Relaxed crystal structures

Ti (P63/mmc), relaxed in PBE:
{"group": "P6_3/mmc", "cell": {"a": 2.939, "c": 4.65}, "sites": [["Ti", "2c", "1/3", "2/3", 0.25]]}

TiV (Fd-3m), relaxed in PBE:
{"group": "Fd-3m", "origin": 1, "cell": {"a": 6.26}, "sites": [["Ti", "8a", 0, 0, 0], ["V", "8b", 0.5, 0.5, 0.5]]}

ScTi (P-6m2), relaxed in PBE:
{"group": "P-6m2", "cell": {"a": 3.122, "c": 4.868}, "sites": [["Ti", "1a", 0, 0, 0], ["Sc", "1d", "1/3", "2/3", 0.5]]}

Ti3Al (P63/mmc), relaxed in PBE:
{"group": "P6_3/mmc", "cell": {"a": 5.756, "c": 4.654}, "sites": [["Al", "2c", "1/3", "2/3", 0.25], ["Ti", "6h", 0.8302, 0.6604, 0.25]]}

ScTi2Al (Cmcm), relaxed in PBE:
{"group": "Cmcm", "cell": {"a": 5.937, "b": 10.377, "c": 4.756}, "sites": [["Al", "4c", 0, 0.1659, 0.25], ["Sc", "4c", 0, 0.6683, 0.25], ["Ti", "8g", 0.2332, 0.9219, 0.25]]}

Ti6ZnAl (P-6m2), relaxed in PBE:
{"group": "P-6m2", "cell": {"a": 5.72, "c": 4.667}, "sites": [["Al", "1c", "1/3", "2/3", 0], ["Zn", "1f", "2/3", "1/3", 0.5], ["Ti", "3j", 0.8308, 0.1692, 0], ["Ti", "3k", 0.1708, 0.8292, 0.5]]}

Ti6CuAl (P-6m2), relaxed in PBE:
{"group": "P-6m2", "cell": {"a": 5.682, "c": 4.653}, "sites": [["Al", "1c", "1/3", "2/3", 0], ["Cu", "1f", "2/3", "1/3", 0.5], ["Ti", "3j", 0.8295, 0.1705, 0], ["Ti", "3k", 0.1717, 0.8283, 0.5]]}

Ti3Co (Cmcm), relaxed in PBE:
{"group": "Cmcm", "cell": {"a": 2.921, "b": 10.054, "c": 8.428}, "sites": [["Co", "4c", 0, 0.7284, 0.25], ["Ti", "4c", 0, 0.4272, 0.25], ["Ti", "8f", 0, 0.1313, 0.0514]]}

ScTi2Co (Cmcm), relaxed in PBE:
{"group": "Cmcm", "cell": {"a": 3.165, "b": 10.371, "c": 8.34}, "sites": [["Co", "4c", 0, 0.7233, 0.25], ["Sc", "4c", 0, 0.4316, 0.25], ["Ti", "8f", 0, 0.1409, 0.0611]]}

MgTi6Al (P-6m2), relaxed in PBE:
{"group": "P-6m2", "cell": {"a": 5.833, "c": 4.705}, "sites": [["Al", "1c", "1/3", "2/3", 0], ["Mg", "1f", "2/3", "1/3", 0.5], ["Ti", "3j", 0.8348, 0.1652, 0], ["Ti", "3k", 0.1704, 0.8296, 0.5]]}
